Relaxed structures: Fm-3m LiF(100) on I-42m Cu2ZnGeSe4(001)

4 cells of LiF(100) on 1 of Cu2ZnGeSe4(001), with [01-1] along [100]; the film is strained by −0.9% and −0.9% in the plane and +0.8% along its normal. The learned potential PET-MAD placed the film on the substrate, for up to three pairs of terminations. DFT then relaxed up to 6 Å on each side of the interface, with the rest of the substrate held and the rest of the film rigid, and the same atoms of each slab alone.

The interface (8 Cu, 36 F, 4 Ge, 36 Li, 16 Se and 4 Zn atoms), relaxed in r2SCAN+rVV10:
104
Lattice="5.5615 0 0 0 5.5615 0 0 0 51.84" pbc="T T F"
Cu 2.776 0.016 6.526
Se 4.402 1.509 6.715
Se 1.171 4.062 6.715
Zn 2.779 2.779 8.127
Ge 5.56 5.56 8.187
Se 1.375 1.36 9.624
Se 4.185 4.201 9.624
Cu 2.781 0 10.966
Cu 0 2.781 10.966
Se 4.144 1.417 12.311
Se 1.417 4.144 12.311
Zn 0 0 13.75
Ge 2.781 2.781 13.75
Se 1.417 1.417 15.189
Se 4.144 4.144 15.189
Cu 2.781 0 16.534
Cu 0 2.781 16.534
Se 4.198 1.363 17.879
Se 1.363 4.198 17.879
Ge 0 0 19.318
Zn 2.781 2.781 19.318
Se 1.363 1.363 20.758
Se 4.198 4.198 20.758
Cu 2.783 0.002 22.113
Cu 0.002 2.783 22.085
Se 4.163 1.425 23.432
Se 1.404 4.14 23.433
Zn 0.003 0.003 24.913
Ge 2.784 2.783 24.865
Se 1.602 1.278 26.328
Se 3.965 4.291 26.328
Cu 0.007 2.789 26.767
F 0.03 2.8 29.214
F 0.03 0.019 29.266
F 2.812 0.019 29.335
Li 1.444 1.398 29.303
Li 4.179 1.391 29.346
F 2.811 2.799 29.316
Li 1.443 4.206 29.344
Li 4.177 4.2 29.306
Li 0.03 0.02 31.285
Li 2.811 0.02 31.303
F 1.413 1.414 31.302
F 4.211 1.413 31.304
Li 0.031 2.8 31.316
Li 2.812 2.801 31.29
F 1.414 4.187 31.304
F 4.211 4.187 31.302
F 0.032 0.02 33.306
F 2.812 0.02 33.302
Li 1.42 1.41 33.306
Li 4.203 1.409 33.307
F 0.032 2.801 33.308
F 2.813 2.801 33.303
Li 1.421 4.191 33.306
Li 4.203 4.191 33.306
Li 0.032 0.021 35.307
Li 2.813 0.021 35.307
F 1.422 1.411 35.307
F 4.203 1.411 35.307
Li 0.032 2.801 35.307
Li 2.813 2.801 35.307
F 1.422 4.192 35.307
F 4.203 4.192 35.307
F 0.032 0.021 37.306
F 2.813 0.021 37.306
Li 1.422 1.411 37.306
Li 4.203 1.411 37.306
F 0.032 2.801 37.306
F 2.813 2.801 37.306
Li 1.422 4.192 37.306
Li 4.203 4.192 37.306
Li 0.032 0.021 39.306
Li 2.813 0.021 39.306
F 1.422 1.411 39.306
F 4.203 1.411 39.306
Li 0.032 2.801 39.306
Li 2.813 2.801 39.306
F 1.422 4.192 39.306
F 4.203 4.192 39.306
F 0.032 0.021 41.305
F 2.813 0.021 41.305
Li 1.422 1.411 41.305
Li 4.203 1.411 41.305
F 0.032 2.801 41.305
F 2.813 2.801 41.305
Li 1.422 4.192 41.305
Li 4.203 4.192 41.305
Li 0.036 0.022 43.316
Li 2.816 0.022 43.316
F 1.425 1.411 43.306
F 4.206 1.411 43.306
Li 0.036 2.802 43.316
Li 2.816 2.802 43.316
F 1.425 4.191 43.306
F 4.206 4.191 43.306
F 0.037 0.02 45.343
F 2.817 0.02 45.343
Li 1.424 1.409 45.26
Li 4.205 1.409 45.26
F 0.037 2.801 45.343
F 2.817 2.801 45.343
Li 1.424 4.19 45.26
Li 4.205 4.19 45.26

The strained slab of Fm-3m LiF(100) alone (36 F and 36 Li atoms), relaxed in r2SCAN+rVV10:
72
Lattice="5.5615 0 0 0 5.5615 0 0 0 30.24" pbc="T T F"
F 0.037 0.022 7.097
F 2.818 0.022 7.097
F 0.037 2.803 7.097
F 2.818 2.803 7.097
Li 1.426 1.412 7.156
Li 4.207 1.412 7.156
Li 1.427 4.192 7.157
Li 4.207 4.192 7.157
Li 0.035 0.021 9.108
Li 2.815 0.024 9.108
F 1.427 1.413 9.121
F 4.208 1.413 9.12
Li 0.035 2.803 9.109
Li 2.817 2.804 9.109
F 1.427 4.194 9.12
F 4.208 4.193 9.12
F 0.036 0.022 11.12
F 2.817 0.023 11.12
Li 1.425 1.413 11.118
Li 4.206 1.411 11.121
F 0.036 2.803 11.12
F 2.817 2.803 11.12
Li 1.424 4.193 11.121
Li 4.205 4.192 11.12
Li 0.035 0.023 13.122
Li 2.815 0.023 13.122
F 1.425 1.414 13.122
F 4.206 1.414 13.122
Li 0.035 2.804 13.122
Li 2.815 2.804 13.122
F 1.425 4.194 13.122
F 4.206 4.194 13.122
F 0.035 0.023 15.121
F 2.815 0.023 15.121
Li 1.425 1.414 15.121
Li 4.206 1.414 15.121
F 0.035 2.804 15.121
F 2.815 2.804 15.121
Li 1.425 4.194 15.121
Li 4.206 4.194 15.121
Li 0.035 0.023 17.12
Li 2.815 0.023 17.12
F 1.425 1.414 17.12
F 4.206 1.414 17.12
Li 0.035 2.804 17.12
Li 2.815 2.804 17.12
F 1.425 4.194 17.12
F 4.206 4.194 17.12
F 0.035 0.023 19.119
F 2.815 0.023 19.119
Li 1.425 1.414 19.119
Li 4.206 1.414 19.119
F 0.035 2.804 19.119
F 2.815 2.804 19.119
Li 1.425 4.194 19.119
Li 4.206 4.194 19.119
Li 0.038 0.024 21.131
Li 2.819 0.024 21.131
F 1.428 1.413 21.121
F 4.208 1.413 21.121
Li 0.038 2.805 21.131
Li 2.819 2.805 21.131
F 1.428 4.194 21.121
F 4.208 4.194 21.121
Li 1.427 1.412 23.075
Li 4.207 1.412 23.075
Li 1.427 4.193 23.075
Li 4.207 4.193 23.075
F 0.039 0.023 23.158
F 2.82 0.023 23.158
F 0.039 2.804 23.158
F 2.82 2.804 23.158
